Relaxed structures from a DFT study of octafluorocyclobutane adsorbed on α-cristobalite SiO2(101) with 4.9 single silanols per nm²

They can include metastable forms and reference structures, such as a clean host or a free molecule. Learned potentials proposed many of the starting structures, and made any amorphous part.

A slab (C4F8H16O64Si32), relaxed in r2SCAN+rVV10 with the first 40 atoms held:
124
Lattice="12.8567 0 0 -2.0524 12.6918 0 0 0 29" pbc="T T F"
H 7.08 2.814 5
H 3.353 5.987 5
H -0.375 9.16 5
H 8.755 12.333 5
H 1.73 0.184 5.474
H 10.859 3.357 5.474
H 7.132 6.53 5.474
H 3.405 9.703 5.474
O 5.86 1.102 6.332
O 2.133 4.275 6.332
O 11.262 7.448 6.332
O 7.535 10.621 6.332
Si 6.589 2.542 6.355
Si 2.862 5.715 6.355
Si -0.866 8.888 6.355
Si 8.264 12.061 6.355
Si 2.254 0.294 6.843
O 9.267 0.518 6.773
Si 11.383 3.467 6.843
O 5.539 3.691 6.773
Si 7.656 6.64 6.843
O 1.812 6.864 6.773
Si 3.929 9.813 6.843
O 10.941 10.037 6.773
O 0 2.816 6.898
O 9.129 5.989 6.898
O 5.402 9.162 6.898
O 1.675 12.335 6.898
Si 5.232 0.017 7.345
O 2.383 1.84 7.29
Si 1.505 3.19 7.345
O 11.512 5.013 7.29
Si 10.634 6.363 7.345
O 7.785 8.186 7.29
Si 6.907 9.536 7.345
O 4.058 11.358 7.29
O 7.806 2.577 7.414
O 4.078 5.75 7.414
O 0.351 8.923 7.414
O 9.48 12.096 7.414
Si 5.377 4.892 7.849
Si 9.106 1.718 7.852
O 10.406 2.676 7.864
O 6.68 5.847 7.864
Si 1.651 8.064 7.853
O 2.952 9.021 7.863
Si 10.78 11.238 7.853
O -0.775 12.194 7.863
O 5.241 0.656 8.827
O 1.522 3.836 8.822
O 10.65 7.006 8.825
O 6.921 10.183 8.822
O 8.921 1.131 9.346
O 5.179 4.311 9.341
O 1.465 7.48 9.348
O 10.596 10.662 9.351
O 0.054 2.192 10.244
O 5.448 8.544 10.245
Si 4.573 0.437 10.276
Si 0.844 3.606 10.262
O 9.202 5.369 10.275
Si 9.985 6.785 10.273
Si 6.243 9.954 10.263
O 1.729 11.717 10.275
O 3.57 1.659 10.607
O -0.168 4.822 10.588
O 8.972 7.999 10.602
O 5.231 11.167 10.599
Si 9.396 1.353 10.879
Si 5.665 4.546 10.868
Si 1.938 7.704 10.883
Si 11.069 10.885 10.886
O 10.866 0.748 11.14
O 7.135 3.931 11.099
O 3.407 7.094 11.145
O -0.324 10.267 11.149
O 9.512 2.923 11.23
O 5.794 6.115 11.214
O 2.056 9.274 11.232
O -1.663 12.455 11.241
O 5.741 0.465 11.397
Si 12.411 1.136 11.376
O 2.001 3.628 11.392
Si 8.677 4.295 11.373
O 11.147 6.811 11.4
Si 4.953 7.482 11.372
O 7.404 9.974 11.391
Si 1.224 10.647 11.393
Si 3.335 2.788 11.748
Si -0.392 5.937 11.745
Si 8.732 9.124 11.746
Si 5.008 12.29 11.748
O 8.343 0.579 11.832
O 4.606 3.784 11.826
O 0.883 6.927 11.835
O 10.002 10.12 11.835
O -0.214 1.807 12.843
O 5.192 8.137 12.845
O 8.884 4.906 12.872
O 1.447 11.279 12.873
H 0.685 1.745 13.191
O 2.982 2.106 13.182
H 9.794 4.879 13.202
O -0.748 5.209 13.157
H 6.098 8.084 13.18
O 8.373 8.416 13.169
H 2.356 11.276 13.201
O 4.661 11.582 13.174
H -0.33 4.362 13.343
H 8.857 7.623 13.419
H 5.082 10.74 13.371
H 3.562 1.422 13.529
F 6.744 2.526 13.52
F 6.23 5.139 14.001
C 7.052 2.931 14.758
F 8.323 2.649 15.033
C 6.603 4.412 15.052
F 4.234 3.986 15.309
F 5.155 1.487 15.355
C 6.006 2.415 15.812
F 7.507 5.079 15.78
C 5.414 3.866 15.925
F 6.573 1.995 16.946
F 5.341 4.355 17.163

A slab (C4F8H16O64Si32), relaxed in r2SCAN+rVV10 with the first 40 atoms held:
124
Lattice="12.8567 0 0 -2.0524 12.6918 0 0 0 29" pbc="T T F"
H 7.08 2.814 5
H 3.353 5.987 5
H -0.375 9.16 5
H 8.755 12.333 5
H 1.73 0.184 5.474
H 10.859 3.357 5.474
H 7.132 6.53 5.474
H 3.405 9.703 5.474
O 5.86 1.102 6.332
O 2.133 4.275 6.332
O 11.262 7.448 6.332
O 7.535 10.621 6.332
Si 6.589 2.542 6.355
Si 2.862 5.715 6.355
Si -0.866 8.888 6.355
Si 8.264 12.061 6.355
Si 2.254 0.294 6.843
O 9.267 0.518 6.773
Si 11.383 3.467 6.843
O 5.539 3.691 6.773
Si 7.656 6.64 6.843
O 1.812 6.864 6.773
Si 3.929 9.813 6.843
O 10.941 10.037 6.773
O 0 2.816 6.898
O 9.129 5.989 6.898
O 5.402 9.162 6.898
O 1.675 12.335 6.898
Si 5.232 0.017 7.345
O 2.383 1.84 7.29
Si 1.505 3.19 7.345
O 11.512 5.013 7.29
Si 10.634 6.363 7.345
O 7.785 8.186 7.29
Si 6.907 9.536 7.345
O 4.058 11.358 7.29
O 7.806 2.577 7.414
O 4.078 5.75 7.414
O 0.351 8.923 7.414
O 9.48 12.096 7.414
Si 1.65 8.065 7.849
Si 9.106 1.718 7.853
O 10.407 2.675 7.864
Si 5.378 4.891 7.851
O 6.679 5.849 7.864
O 2.953 9.02 7.864
Si 10.78 11.237 7.853
O -0.775 12.194 7.863
O 5.246 0.663 8.823
O 1.515 3.83 8.826
O 10.652 7.008 8.823
O 6.924 10.178 8.825
O 5.193 4.304 9.345
O 1.453 7.486 9.343
O 10.595 10.655 9.349
O 8.922 1.142 9.351
O 9.181 5.366 10.245
O 1.722 11.715 10.247
Si 4.568 0.434 10.264
O 0.054 2.196 10.27
Si 0.845 3.609 10.274
Si 9.973 6.778 10.263
O 5.471 8.543 10.272
Si 6.256 9.958 10.273
O 3.557 1.647 10.599
O -0.159 4.829 10.607
O 8.964 7.996 10.589
O 5.246 11.173 10.6
Si 9.394 1.367 10.886
Si 5.668 4.526 10.878
Si 1.936 7.717 10.871
Si 11.067 10.879 10.884
O 7.137 3.92 11.14
O 3.406 7.102 11.104
O -0.321 10.268 11.146
O 10.858 0.75 11.15
O 9.519 2.937 11.24
O 5.785 6.097 11.227
O 2.066 9.287 11.22
O -1.671 12.448 11.234
O 5.729 0.455 11.392
Si 12.406 1.131 11.391
O 2.012 3.635 11.396
Si 8.682 4.309 11.376
O 11.129 6.798 11.395
Si 4.949 7.468 11.371
O 7.417 9.982 11.4
Si 1.225 10.654 11.376
Si 3.333 2.771 11.747
Si -0.393 5.957 11.749
Si 8.737 9.111 11.745
Si 5.006 12.297 11.746
O 8.328 0.602 11.835
O 4.614 3.753 11.831
O 0.876 6.955 11.826
O 10.01 10.103 11.836
O 8.912 4.977 12.844
O 1.463 11.31 12.847
O -0.224 1.769 12.869
O 5.16 8.082 12.869
H 0.685 1.756 13.198
O 2.986 2.064 13.174
H 9.811 4.916 13.193
O -0.741 5.27 13.182
H 6.068 8.051 13.2
O 8.382 8.384 13.158
H 2.368 11.256 13.184
O 4.648 11.588 13.169
H 8.805 7.54 13.348
H 3.41 1.223 13.373
H 5.131 10.794 13.417
H -0.193 4.545 13.496
F 2.994 5.664 13.524
F 2.516 8.274 14.039
C 3.381 6.063 14.742
F 4.669 5.788 14.932
C 2.937 7.539 15.067
F 0.589 7.069 15.411
F 1.553 4.585 15.459
F 3.867 8.204 15.764
C 2.406 5.537 15.855
C 1.792 6.976 15.987
F 3.046 5.146 16.961
F 1.752 7.471 17.224

A slab (C4F8H16O64Si32), relaxed in r2SCAN+rVV10 with the first 40 atoms held:
124
Lattice="12.8567 0 0 -2.0524 12.6918 0 0 0 29" pbc="T T F"
H 7.08 2.814 5
H 3.353 5.987 5
H -0.375 9.16 5
H 8.755 12.333 5
H 1.73 0.184 5.474
H 10.859 3.357 5.474
H 7.132 6.53 5.474
H 3.405 9.703 5.474
O 5.86 1.102 6.332
O 2.133 4.275 6.332
O 11.262 7.448 6.332
O 7.535 10.621 6.332
Si 6.589 2.542 6.355
Si 2.862 5.715 6.355
Si -0.866 8.888 6.355
Si 8.264 12.061 6.355
Si 2.254 0.294 6.843
O 9.267 0.518 6.773
Si 11.383 3.467 6.843
O 5.539 3.691 6.773
Si 7.656 6.64 6.843
O 1.812 6.864 6.773
Si 3.929 9.813 6.843
O 10.941 10.037 6.773
O 0 2.816 6.898
O 9.129 5.989 6.898
O 5.402 9.162 6.898
O 1.675 12.335 6.898
Si 5.232 0.017 7.345
O 2.383 1.84 7.29
Si 1.505 3.19 7.345
O 11.512 5.013 7.29
Si 10.634 6.363 7.345
O 7.785 8.186 7.29
Si 6.907 9.536 7.345
O 4.058 11.358 7.29
O 7.806 2.577 7.414
O 4.078 5.75 7.414
O 0.351 8.923 7.414
O 9.48 12.096 7.414
Si 5.377 4.892 7.849
Si 9.106 1.718 7.851
O 10.406 2.676 7.864
O 6.68 5.847 7.864
Si 1.651 8.064 7.853
O 2.952 9.021 7.863
Si 10.78 11.238 7.853
O -0.775 12.194 7.863
O 5.242 0.657 8.826
O 1.524 3.835 8.822
O 10.65 7.005 8.825
O 6.921 10.182 8.823
O 8.92 1.131 9.345
O 5.179 4.312 9.342
O 1.465 7.482 9.349
O 10.596 10.662 9.352
O 0.053 2.191 10.242
O 5.451 8.541 10.246
Si 4.573 0.434 10.274
Si 0.844 3.604 10.262
O 9.199 5.368 10.273
Si 9.984 6.783 10.274
Si 6.244 9.952 10.264
O 1.732 11.713 10.269
O 3.568 1.653 10.607
O -0.167 4.82 10.588
O 8.973 7.998 10.603
O 5.231 11.164 10.6
Si 9.395 1.352 10.878
Si 5.663 4.543 10.87
Si 1.937 7.704 10.884
Si 11.069 10.886 10.887
O 10.865 0.746 11.139
O 7.133 3.927 11.103
O 3.406 7.094 11.144
O -0.323 10.268 11.149
O 9.511 2.923 11.228
O 5.793 6.112 11.22
O 2.056 9.273 11.237
O -1.662 12.455 11.243
O 5.741 0.462 11.396
Si 12.41 1.136 11.375
O 2 3.624 11.395
Si 8.676 4.294 11.372
O 11.146 6.808 11.4
Si 4.953 7.48 11.375
O 7.405 9.973 11.392
Si 1.225 10.648 11.391
Si 3.334 2.782 11.749
Si -0.392 5.935 11.745
Si 8.733 9.123 11.747
Si 5.008 12.288 11.748
O 8.342 0.578 11.831
O 4.603 3.78 11.826
O 0.882 6.926 11.835
O 10.004 10.119 11.835
O -0.218 1.808 12.842
O 5.19 8.136 12.847
O 8.883 4.907 12.87
O 1.451 11.288 12.868
H 0.681 1.747 13.192
O 2.985 2.095 13.181
H 9.792 4.877 13.202
O -0.747 5.207 13.158
H 6.094 8.083 13.184
O 8.375 8.416 13.17
H 2.36 11.274 13.198
O 4.66 11.582 13.174
H -0.33 4.358 13.342
H 8.86 7.626 13.423
H 5.083 10.74 13.373
H 3.532 1.371 13.497
F 6.707 2.483 13.522
F 6.229 5.096 14.027
C 7.085 2.885 14.741
F 8.372 2.609 14.942
C 6.641 4.362 15.06
F 4.29 3.896 15.386
F 5.251 1.409 15.451
C 6.102 2.363 15.85
F 7.566 5.027 15.763
C 5.489 3.803 15.973
F 6.734 1.976 16.961
F 5.439 4.301 17.207

A slab (C4F8H16O64Si32), relaxed in r2SCAN+rVV10 with the first 40 atoms held:
124
Lattice="12.8567 0 0 -2.0524 12.6918 0 0 0 29" pbc="T T F"
H 7.08 2.814 5
H 3.353 5.987 5
H -0.375 9.16 5
H 8.755 12.333 5
H 1.73 0.184 5.474
H 10.859 3.357 5.474
H 7.132 6.53 5.474
H 3.405 9.703 5.474
O 5.86 1.102 6.332
O 2.133 4.275 6.332
O 11.262 7.448 6.332
O 7.535 10.621 6.332
Si 6.589 2.542 6.355
Si 2.862 5.715 6.355
Si -0.866 8.888 6.355
Si 8.264 12.061 6.355
Si 2.254 0.294 6.843
O 9.267 0.518 6.773
Si 11.383 3.467 6.843
O 5.539 3.691 6.773
Si 7.656 6.64 6.843
O 1.812 6.864 6.773
Si 3.929 9.813 6.843
O 10.941 10.037 6.773
O 0 2.816 6.898
O 9.129 5.989 6.898
O 5.402 9.162 6.898
O 1.675 12.335 6.898
Si 5.232 0.017 7.345
O 2.383 1.84 7.29
Si 1.505 3.19 7.345
O 11.512 5.013 7.29
Si 10.634 6.363 7.345
O 7.785 8.186 7.29
Si 6.907 9.536 7.345
O 4.058 11.358 7.29
O 7.806 2.577 7.414
O 4.078 5.75 7.414
O 0.351 8.923 7.414
O 9.48 12.096 7.414
Si 9.106 1.718 7.853
O 10.407 2.675 7.864
Si 5.378 4.892 7.854
O 6.68 5.848 7.863
Si 1.651 8.065 7.853
O 2.953 9.02 7.863
Si 10.781 11.239 7.85
O -0.775 12.195 7.863
O 5.25 0.661 8.822
O 1.519 3.827 8.826
O 10.648 7.004 8.825
O 6.913 10.177 8.825
O 10.596 10.664 9.348
O 8.919 1.142 9.351
O 5.19 4.318 9.353
O 1.458 7.492 9.352
O 9.185 5.347 10.242
O 5.445 8.524 10.247
O 1.733 11.699 10.238
Si 4.569 0.424 10.26
O 0.048 2.184 10.258
Si 0.843 3.595 10.267
Si 9.973 6.762 10.265
Si 6.238 9.936 10.267
O 3.553 1.636 10.586
O -0.166 4.813 10.594
O 8.955 7.968 10.604
O 5.233 11.152 10.611
Si 9.383 1.361 10.889
Si 5.654 4.532 10.892
Si 1.925 7.707 10.89
Si 11.065 10.882 10.883
O 7.125 3.925 11.149
O 3.392 7.09 11.145
O -0.323 10.275 11.145
O 10.85 0.747 11.153
O 9.504 2.928 11.254
O 5.769 6.099 11.261
O 2.05 9.274 11.257
O -1.679 12.448 11.255
O 5.726 0.448 11.39
Si 12.396 1.131 11.389
O 2.002 3.616 11.397
Si 8.672 4.305 11.382
O 11.13 6.787 11.396
Si 4.937 7.477 11.385
O 7.403 9.944 11.388
Si 1.224 10.655 11.378
Si 3.325 2.751 11.743
Si -0.401 5.929 11.747
Si 8.735 9.102 11.74
Si 4.998 12.284 11.749
O 8.319 0.59 11.832
O 4.596 3.747 11.832
O 0.865 6.931 11.836
O 10.005 10.097 11.817
O 8.906 4.981 12.845
O 5.152 8.155 12.849
O 1.457 11.339 12.839
O -0.235 1.796 12.86
H 0.67 1.755 13.199
O 2.975 2.02 13.155
H 9.81 4.933 13.185
O -0.751 5.205 13.163
H 6.05 8.127 13.206
O 8.413 8.414 13.183
H 2.361 11.293 13.181
O 4.643 11.589 13.178
H 3.366 1.155 13.322
H -0.345 4.353 13.348
H 8.834 7.571 13.382
H 5.085 10.766 13.409
F 8.075 11.559 13.645
F 6.743 10.244 14.796
F 10.123 10.351 14.9
C 7.773 11.098 14.864
F 9.497 0.787 15.391
C 9.043 10.591 15.636
C 7.621 12.264 15.903
F 12.028 0.101 15.968
F 8.765 9.54 16.419
C 9.059 11.94 16.445
F 6.674 11.999 16.814
F 9.174 11.829 17.767
